Relaxed surfaces of ErVO4 (I41/amd)

Miller indices refer to the conventional cell with roughly a = 7.1 Å, c = 6.2 Å. A slab's termination, or an adsorbate's site, needn't be the most stable one. Unless it was free, the lattice is the bulk crystal's, which may come from another functional.

A (100) slab (6 Er, 24 O and 6 V atoms), relaxed in r2SCAN:
36
Lattice="6.2317 0 0 0 7.0584 0 0 0 24.9556" pbc="T T F"
O 0.4 1.765 7.7
O 5.831 5.294 7.7
O 4.325 0.464 8.835
O 4.325 3.066 8.835
O 1.907 3.993 8.835
O 1.907 6.595 8.835
V 5.471 1.765 8.883
V 0.761 5.294 8.883
Er 2.303 1.765 9.023
Er 3.929 5.294 9.023
O 0.288 1.765 10.265
O 5.944 5.294 10.265
O 2.789 1.765 11.173
O 3.443 5.294 11.173
O 4.974 0.454 12.478
Er 0.755 1.765 12.478
V 3.892 1.765 12.478
O 4.974 3.076 12.478
O 1.257 3.983 12.478
V 2.34 5.294 12.478
Er 5.477 5.294 12.478
O 1.257 6.605 12.478
O 2.789 1.765 13.783
O 3.443 5.294 13.783
O 0.288 1.765 14.691
O 5.944 5.294 14.691
Er 2.303 1.765 15.933
Er 3.929 5.294 15.933
O 4.325 0.464 16.121
V 5.471 1.765 16.073
O 4.325 3.066 16.121
O 1.907 3.993 16.121
V 0.761 5.294 16.073
O 1.907 6.595 16.121
O 0.4 1.765 17.256
O 5.831 5.294 17.256

A (101) slab (6 Er, 24 O and 6 V atoms), relaxed in r2SCAN:
36
Lattice="5.8838 0 0 -1.65 5.6477 0 0 0 28.1268" pbc="T T F"
O 3.065 2.589 7.866
O -1.159 4.803 7.866
Er 1.499 1.082 8.013
O 1.621 5.401 8.404
O -0.129 2.302 8.677
V 4.361 3.347 8.655
O 1.735 0.905 10.134
V 1.485 5.503 10.054
O 4.163 3.495 10.369
O 4.521 0.47 10.828
O 1.284 4 10.828
Er 0.118 2.117 11.155
Er 3.14 4.262 12.3
O 0.451 0.232 12.695
O 2.021 2.326 12.695
O 4.941 2.912 12.934
O 1.54 5.462 13.406
V 1.829 0.834 13.485
V 4.771 3.039 14.642
O 3.41 4.06 14.721
O 1.659 0.962 15.193
O 4.579 1.548 15.432
O 0.266 3.642 15.432
Er 1.81 5.259 15.827
Er 0.598 1.757 16.972
O 2.079 3.404 17.299
O 3.666 5.521 17.299
O 2.437 0.378 17.758
O 4.865 2.969 17.992
V 3.465 4.019 18.073
O 0.846 1.571 19.45
V 2.239 0.527 19.471
O 3.329 4.12 19.722
Er -0.782 2.792 20.113
O 3.535 1.285 20.26
O 0.225 4.718 20.26

A (310) slab (10 Er, 40 O and 10 V atoms), relaxed in r2SCAN:
60
Lattice="6.2317 0 0 -3.1158 11.1603 0 0 0 27.8072" pbc="T T F"
O 2.609 10.355 7.682
O 2.018 0.48 8.342
O 3.477 6.788 8.814
V -2.357 10.598 8.78
Er 0.76 10.486 9
O -1.305 9.256 9.189
O 1.161 8.397 9.465
V 2.336 7.192 9.936
O 2.706 3.474 9.955
Er -0.845 7.251 10.066
O 2.83 11.067 10.11
O 1.197 5.949 10.315
O -1.22 5.084 10.586
O 3.442 0.106 11.005
V 3.869 3.875 11.066
Er 0.802 3.931 11.202
O 3.379 7.632 11.242
O 5.027 2.633 11.431
O 1.263 1.801 11.849
O -0.343 7.946 12.096
V 2.34 0.546 12.246
Er 5.468 0.568 12.191
O 2.832 4.338 12.37
O -1.876 10.471 12.664
O 1.85 9.599 12.911
O 0.326 4.62 13.232
V 0.77 8.36 13.33
Er 3.863 8.371 13.335
O 3.431 0.963 13.479
O 1.855 7.12 13.75
O 4.377 6.272 14.058
O -0.315 1.269 14.329
V -0.77 5.033 14.477
Er 2.368 5.022 14.472
O -0.326 8.773 14.575
O 4.382 3.793 14.896
O 1.876 2.921 15.144
O 3.399 9.055 15.437
V 0.776 1.686 15.562
Er 3.88 1.664 15.616
O 0.343 5.446 15.711
O 1.853 0.431 15.958
O 1.205 10.759 16.376
O 2.852 5.76 16.566
Er -0.802 9.461 16.605
V 2.362 9.517 16.741
O -0.327 2.126 16.802
O 1.22 8.309 17.221
O -1.197 7.443 17.492
O 3.402 2.326 17.697
Er 0.845 6.142 17.741
V 3.896 6.201 17.871
O -2.706 9.919 17.852
O -1.161 4.995 18.342
O 1.305 4.136 18.618
Er -0.76 2.906 18.807
V 2.357 2.794 19.027
O 2.755 6.605 18.994
O 1.098 1.752 19.465
O 3.623 3.038 20.126

A (110) slab (6 Er, 24 O and 6 V atoms), relaxed in r2SCAN:
36
Lattice="5.8838 0 0 -2.5837 5.2862 0 0 0 29.6083" pbc="T T F"
O -0.285 3.287 7.597
O 2.293 4.643 7.597
V 1.004 3.965 8.461
Er -0.646 1.322 8.691
O 3.284 0.112 9.422
O 1.308 2.531 9.422
O 0.425 0.112 10.166
O 4.167 2.531 10.166
Er 2.296 1.322 11.027
V -1.938 3.965 11.077
O 2.593 3.532 12.002
O -0.585 4.397 12.002
O 3.876 0.878 12.621
O 0.715 1.765 12.621
V -0.646 1.322 13.547
Er 1.004 3.965 13.568
O -0.855 2.738 14.476
O 2.863 5.191 14.476
O 2.087 2.738 15.132
O -0.079 5.191 15.132
Er -1.938 3.965 16.041
V 2.296 1.322 16.061
O 0.935 0.878 16.987
O 3.657 1.765 16.987
O -0.349 3.532 17.606
O 2.357 4.397 17.606
V 1.004 3.965 18.532
Er -0.646 1.322 18.581
O 3.367 0.112 19.442
O 1.225 2.531 19.442
O 0.342 0.112 20.186
O 4.25 2.531 20.186
Er 2.296 1.322 20.918
V -1.938 3.965 21.148
O 2.657 3.287 22.011
O -0.649 4.643 22.011
